Relaxed surfaces of MoTeSe (P321)

Miller indices refer to the conventional cell with roughly a = 12.3 Å, c = 14.2 Å. A slab's termination, or an adsorbate's site, needn't be the most stable one. Unless it was free, the lattice is the bulk crystal's, which may come from another functional.

A (0001) slab (26 Mo, 26 Se and 26 Te atoms), relaxed in r2SCAN+rVV10:
78
Lattice="12.3347 0 0 -6.1674 10.6822 0 0 0 24.9409" pbc="T T F"
Te 5.219 0.276 7.294
Te 8.541 1.095 7.289
Te -0.472 1.917 7.292
Te 2.845 2.738 7.289
Te 6.167 3.561 7.289
Te 9.486 4.381 7.294
Te 0.474 5.207 7.291
Te 3.797 6.025 7.294
Te 7.116 6.849 7.289
Te -1.895 7.669 7.291
Te 1.421 8.489 7.291
Te 4.743 9.315 7.292
Te -4.271 10.133 7.292
Mo 0 0 9.144
Mo 3.315 0.823 9.141
Mo 6.649 1.649 9.141
Mo 9.965 2.46 9.141
Mo 0.95 3.292 9.14
Mo 4.271 4.1 9.141
Mo 7.582 4.933 9.141
Mo -1.423 5.752 9.143
Mo 1.897 6.574 9.143
Mo 5.222 7.4 9.141
Mo -3.791 8.213 9.14
Mo -0.474 9.038 9.143
Mo 2.841 9.859 9.14
Se 5.219 0.284 10.734
Se -0.466 1.924 10.745
Se 9.479 4.378 10.734
Se 3.804 6.02 10.734
Se 4.734 9.317 10.745
Se -4.268 10.123 10.745
Se 8.544 1.09 10.75
Se 2.839 2.738 10.75
Se 6.167 3.561 10.753
Se 0.474 5.207 10.75
Se 7.119 6.854 10.75
Se -1.895 7.669 10.75
Se 1.421 8.489 10.75
Se 1.899 0.559 14.195
Se 10.901 1.365 14.195
Se 7.589 2.193 14.191
Se 4.273 3.014 14.191
Se 0.952 3.828 14.191
Se -2.364 4.662 14.207
Se 6.641 5.475 14.191
Se 3.312 6.304 14.207
Se 0 7.121 14.188
Se -3.328 7.944 14.191
Se 5.702 8.758 14.195
Se 2.376 9.592 14.191
Se -0.948 10.398 14.207
Mo 0 0 15.797
Mo 9.009 0.823 15.801
Mo 5.693 1.644 15.798
Mo 2.376 2.469 15.801
Mo -0.945 3.282 15.8
Mo 8.065 4.108 15.798
Mo 4.744 4.93 15.798
Mo 1.415 5.749 15.8
Mo -1.896 6.582 15.8
Mo 7.117 7.39 15.801
Mo 3.797 8.223 15.8
Mo 0.481 9.033 15.8
Mo -2.852 9.859 15.8
Te 1.896 0.55 17.649
Te 10.91 1.368 17.649
Te -2.37 4.657 17.647
Te 3.319 6.301 17.647
Te 5.695 8.765 17.649
Te -0.949 10.406 17.647
Te 7.589 2.193 17.65
Te 4.272 3.014 17.65
Te 0.949 3.833 17.652
Te 6.641 5.476 17.65
Te 0 7.121 17.652
Te -3.322 7.944 17.652
Te 2.374 9.587 17.652

A (0001) slab (26 Mo, 26 Se and 26 Te atoms), relaxed in r2SCAN+rVV10:
78
Lattice="12.3347 0 0 -6.1674 10.6822 0 0 0 25.4267" pbc="T T F"
Se 1.897 0.55 7.293
Se 10.91 1.367 7.293
Se 7.589 2.193 7.292
Se 4.272 3.014 7.292
Se 0.949 3.833 7.291
Se -2.37 4.658 7.295
Se 6.641 5.476 7.292
Se 3.319 6.301 7.295
Se 0 7.121 7.291
Se -3.323 7.944 7.291
Se 5.695 8.765 7.293
Se 2.374 9.588 7.291
Se -0.948 10.406 7.295
Mo 0 0 8.899
Mo 9.01 0.823 8.896
Mo 5.693 1.643 8.897
Mo 2.375 2.468 8.896
Mo -0.946 3.283 8.896
Mo 8.065 4.108 8.897
Mo 4.744 4.93 8.897
Mo 1.417 5.749 8.896
Mo -1.897 6.58 8.896
Mo 7.117 7.391 8.896
Mo 3.797 8.221 8.896
Mo 0.48 9.035 8.896
Mo -2.851 9.86 8.896
Te 1.899 0.556 10.748
Te 10.904 1.367 10.748
Te -2.366 4.66 10.741
Te 3.314 6.303 10.741
Te 5.699 8.76 10.748
Te -0.949 10.401 10.741
Te 7.589 2.193 10.752
Te 4.272 3.014 10.752
Te 0.951 3.829 10.752
Te 6.642 5.476 10.752
Te 0 7.121 10.753
Te -3.327 7.944 10.752
Te 2.376 9.591 10.752
Te 5.219 0.281 14.686
Te 8.543 1.091 14.674
Te -0.468 1.923 14.679
Te 2.841 2.738 14.674
Te 6.167 3.561 14.674
Te 9.482 4.379 14.686
Te 0.474 5.207 14.675
Te 3.802 6.022 14.686
Te 7.118 6.853 14.674
Te -1.896 7.668 14.675
Te 1.421 8.49 14.675
Te 4.737 9.315 14.679
Te -4.268 10.127 14.679
Mo 0 0 16.528
Mo 3.317 0.823 16.531
Mo 6.647 1.647 16.53
Mo 9.964 2.461 16.531
Mo 0.95 3.291 16.531
Mo 4.27 4.102 16.53
Mo 7.585 4.933 16.53
Mo -1.423 5.752 16.529
Mo 1.898 6.574 16.529
Mo 5.221 7.399 16.531
Mo -3.792 8.214 16.531
Mo -0.475 9.039 16.529
Mo 2.842 9.859 16.531
Se 5.219 0.276 18.132
Se 8.541 1.094 18.136
Se -0.472 1.918 18.134
Se 2.845 2.738 18.136
Se 6.167 3.561 18.136
Se 9.486 4.381 18.132
Se 0.474 5.207 18.135
Se 3.797 6.024 18.132
Se 7.117 6.849 18.136
Se -1.895 7.668 18.135
Se 1.421 8.49 18.135
Se 4.743 9.315 18.134
Se -4.271 10.132 18.134
